Relaxed surfaces of Co3B (I4/mcm)

Miller indices refer to the conventional cell with roughly a = 4.9 Å, c = 24.5 Å. A slab's termination, or an adsorbate's site, needn't be the most stable one. Unless it was free, the lattice is the bulk crystal's, which may come from another functional.

A (001) slab (8 B and 24 Co atoms, net moment 37 μB), relaxed in r2SCAN with the first 12 atoms held:
32
Lattice="4.874 0 0 0 4.874 0 0 0 24.5644" pbc="T T F"
Co 1.619 0.818 11.089
Co 4.056 1.619 11.089
Co 0.818 3.255 11.089
Co 3.255 4.056 11.089
B 0 0 12.145
B 2.437 2.437 12.145
Co 3.265 0.828 13.23
Co 0.828 1.609 13.23
Co 4.046 3.265 13.23
Co 1.609 4.046 13.23
B 0 0 14.315
B 2.437 2.437 14.315
Co 4.502 2.205 6.926
Co 2.809 4.642 6.926
Co 2.111 2.319 7.191
Co 0.326 4.756 7.191
Co 3.336 0.925 8.865
Co 3.975 3.362 8.865
Co 0.836 1.617 8.982
Co 1.601 4.054 8.982
B 4.862 0.001 10.036
B 2.449 2.438 10.036
Co 1.614 0.823 15.38
Co 4.051 1.613 15.38
Co 0.823 3.26 15.38
Co 3.26 4.05 15.38
B 0 0 16.498
B 2.437 2.437 16.498
Co 3.281 0.843 17.508
Co 0.844 1.594 17.508
Co 4.03 3.28 17.508
Co 1.593 4.031 17.508

A (103) slab (24 B and 72 Co atoms, net moment 109.9 μB), relaxed in r2SCAN with the first 32 atoms held:
96
Lattice="4.874 0 0 -2.437 14.4295 0 0 0 26.0039" pbc="T T F"
Co 1.619 4.355 11.212
Co 0.818 9.281 11.28
B 0 3.015 11.373
B 2.437 7.957 11.451
Co 1.516 1.591 11.605
Co 0.828 6.601 11.615
Co 1.516 11.517 11.785
Co 0 13.618 11.951
Co 2.437 13.618 11.951
Co 3.953 1.29 12.118
Co 3.265 6.206 12.288
Co -0.921 11.216 12.298
B 0 4.851 12.452
B 2.437 9.792 12.529
Co 3.255 3.526 12.622
Co -0.818 8.452 12.691
Co 0.818 3.12 13.313
Co 1.619 8.046 13.381
B 2.437 1.78 13.475
B 0 6.722 13.552
Co 0.921 0.357 13.706
Co 1.609 5.367 13.716
Co 0.921 10.282 13.886
Co 0 12.384 14.052
Co 2.437 12.384 14.052
Co 3.358 0.055 14.219
Co -0.828 4.971 14.389
Co -1.516 9.981 14.399
B 2.437 3.616 14.553
B 0 8.557 14.63
Co 4.056 2.291 14.723
Co 3.255 7.217 14.792
Co 1.525 6.779 7.086
Co 0.801 11.757 7.134
B 0.014 5.501 7.335
B 2.396 10.421 7.362
Co 1.603 3.986 7.473
Co 0.807 9.131 7.477
Co 0.49 1.416 7.728
Co 1.502 13.921 7.804
Co 2.865 1.633 7.937
Co -0.872 13.487 7.889
Co 4.096 3.731 8.021
Co 3.244 8.631 7.982
B 2.523 12.095 7.985
B -0.065 7.258 8.121
Co 3.248 5.996 8.36
Co -0.831 10.879 8.428
Co 0.838 5.571 9.173
B 2.468 4.28 9.275
B -0.025 9.192 9.343
Co 1.618 10.549 9.268
Co 0.876 2.8 9.505
Co 1.595 7.841 9.49
Co 2.03 0.367 9.715
Co 0.836 12.758 9.731
Co 4.554 0.533 9.9
Co 3.256 2.546 10.135
Co -0.818 7.436 10.14
Co -1.617 12.435 10.093
B 2.461 6.096 10.342
B -0.054 11.013 10.431
Co 4.058 4.762 10.534
Co -1.627 9.667 10.586
Co 1.627 1.906 15.418
Co 0.816 6.811 15.47
B 0.054 0.559 15.572
B 2.413 5.477 15.662
Co 0.818 4.137 15.864
Co 1.618 9.027 15.869
Co -0.82 13.567 15.911
Co 0.32 11.04 16.103
Co 2.844 11.205 16.288
Co 1.601 13.244 16.273
Co 3.279 3.732 16.514
Co -0.876 8.773 16.499
Co 3.256 1.023 16.736
B 0.025 2.38 16.661
B 2.406 7.292 16.729
Co -0.838 6.002 16.831
Co 0.831 0.694 17.576
Co 1.626 5.577 17.644
B 0.065 4.314 17.883
Co 1.63 2.941 18.022
Co 0.778 7.841 17.982
B -0.086 13.907 18.018
Co 2.009 9.939 18.067
Co -1.565 12.515 18.115
Co 0.935 12.081 18.2
Co -0.49 10.157 18.276
Co 4.067 2.442 18.527
Co 3.271 7.586 18.531
B 2.478 1.151 18.642
B -0.014 6.071 18.669
Co 3.349 4.794 18.918
Co 1.636 14.245 18.87

A (105) slab (24 B and 72 Co atoms, net moment 112.7 μB), relaxed in r2SCAN:
96
Lattice="4.874 0 0 -2.437 17.4136 0 0 0 24.062" pbc="T T F"
Co 1.436 1.096 7.056
B 4.441 2.212 7.186
Co 3.392 4.086 7.201
Co 1.48 15.152 7.34
Co 0.954 3.687 7.373
B -0.167 16.54 7.495
Co 3.854 0.384 7.602
Co -0.88 11.84 7.64
Co 0.197 5.911 7.793
B 2.38 13.268 7.788
Co -0.896 14.567 7.827
Co 1.566 8.412 8.015
Co 2.63 6.147 8.062
B 0.025 9.987 8.143
Co 1.614 11.296 8.142
Co -0.789 8.047 8.533
Co 2.999 2.4 8.693
Co -1.785 16.633 8.699
B 2.244 0.51 8.871
Co 0.587 1.966 9.042
Co 0.753 13.369 9.019
B 2.354 14.718 9.148
Co 1.839 4.352 9.403
Co 3.253 10.128 9.359
Co 0.676 16.085 9.36
B -0.005 11.447 9.46
Co -0.54 4.273 9.58
Co -1.663 12.829 9.637
Co 0.919 6.793 9.786
B 2.467 8.237 9.849
Co 0.836 9.579 9.982
Co 3.833 0.772 10.334
Co 3.331 6.348 10.324
Co -0.919 14.94 10.506
B 2.323 16.297 10.633
Co 1.387 0.301 10.756
Co 1.585 11.695 10.845
B -0.047 13.072 10.973
Co 1.546 14.399 11.08
Co 0.408 2.667 11.231
Co -0.78 8.458 11.19
Co 2.814 2.805 11.259
B 2.451 9.8 11.293
Co -0.838 11.159 11.413
Co 1.664 5.12 11.558
B 0.073 6.578 11.674
Co 1.673 7.916 11.78
Co 4.126 4.695 12.048
Co 0.748 16.49 12.014
Co -1.673 13.269 12.282
B -0.073 14.607 12.388
Co -1.664 16.065 12.504
Co 0.838 10.026 12.649
Co 4.497 0.967 12.803
Co 2.029 1.104 12.831
B 2.423 11.385 12.769
Co 0.78 12.727 12.872
Co 3.328 6.786 12.982
B 0.047 8.113 13.089
Co 3.289 9.49 13.217
Co 1.05 3.471 13.306
B 2.551 4.888 13.429
Co 0.919 6.245 13.556
Co 3.478 2.999 13.728
Co 1.543 14.837 13.738
Co -0.836 11.606 14.08
B 2.407 12.948 14.213
Co -0.919 14.392 14.276
Co 1.663 8.356 14.425
Co 0.54 16.913 14.482
B 0.005 9.738 14.602
Co -0.676 5.1 14.702
Co 1.621 11.057 14.703
Co -1.839 16.833 14.659
B 2.52 6.468 14.914
Co 1.85 1.806 15.02
Co -0.753 7.816 15.043
B 0.193 3.261 15.191
Co 4.312 1.371 15.369
Co 1.785 4.552 15.363
Co 0.789 13.138 15.529
Co 3.26 9.889 15.92
B -0.025 11.198 15.919
Co -1.566 12.773 16.047
Co 2.244 15.038 16
Co 0.896 6.618 16.235
B 2.494 7.917 16.274
Co -0.197 15.274 16.269
Co 0.88 9.345 16.422
Co 3.457 3.387 16.46
B 0.167 4.646 16.567
Co 1.483 0.085 16.689
Co 3.394 6.033 16.722
B 2.87 1.559 16.876
Co 1.482 17.099 16.861
Co 1.001 2.676 17.006
